Relaxed point defects in SrCd2 (Imma)

Each is one defect in a periodic cell, named by the atoms that it adds and removes. Nearby atoms may have rearranged, and its site needn't be the most stable one. Unless it was free, the lattice is the bulk crystal's, which may come from another functional.

One Sr vacancy (Cd32Sr15), relaxed in r2SCAN:
47
Lattice="0 -8.1152 -8.4458 10.1646 8.1152 0 20.3292 16.2305 16.8917" pbc="T T T"
Cd 5.109 -3.585 -5.598
Sr 12.654 2.029 -4.698
Sr 2.528 -2.023 -3.822
Cd 5.097 0.483 -2.827
Cd 10.165 0.455 -2.841
Cd 10.165 3.603 -2.841
Cd 7.638 0.461 -1.406
Cd 7.638 3.597 -1.406
Cd 12.691 3.597 -1.406
Cd 2.501 0.507 -1.343
Sr 15.247 6.086 -0.399
Sr 10.165 6.17 -0.384
Sr 5.125 2.029 0.401
Sr 10.165 2.029 0.376
Cd 7.633 4.501 1.384
Cd 12.696 4.501 1.384
Cd 12.744 7.599 1.408
Cd 17.797 7.672 1.384
Cd 10.165 4.48 2.817
Cd 15.22 4.53 2.848
Cd 15.274 7.643 2.848
Cd 10.165 7.675 2.785
Sr 17.775 10.144 3.847
Sr 7.637 6.081 4.624
Sr 12.692 6.081 4.624
Cd 15.232 8.598 5.619
Cd 20.329 8.631 5.626
Cd 15.232 11.69 5.619
Cd 20.329 11.657 5.626
Cd 12.691 8.576 7.04
Cd 17.829 8.622 7.103
Cd 17.829 11.666 7.103
Cd 22.83 11.666 7.103
Sr 25.411 14.202 8.046
Sr 20.329 14.118 8.062
Sr 15.204 10.144 8.847
Cd 22.861 15.787 9.83
Cd 17.749 12.689 9.854
Cd 22.909 12.689 9.854
Cd 27.914 15.715 9.854
Cd 20.329 12.613 11.231
Cd 20.329 15.808 11.262
Cd 25.385 15.758 11.293
Sr 28.004 18.259 12.194
Sr 22.884 18.259 12.293
Sr 17.802 14.208 13.07
Cd 25.426 19.805 14.065
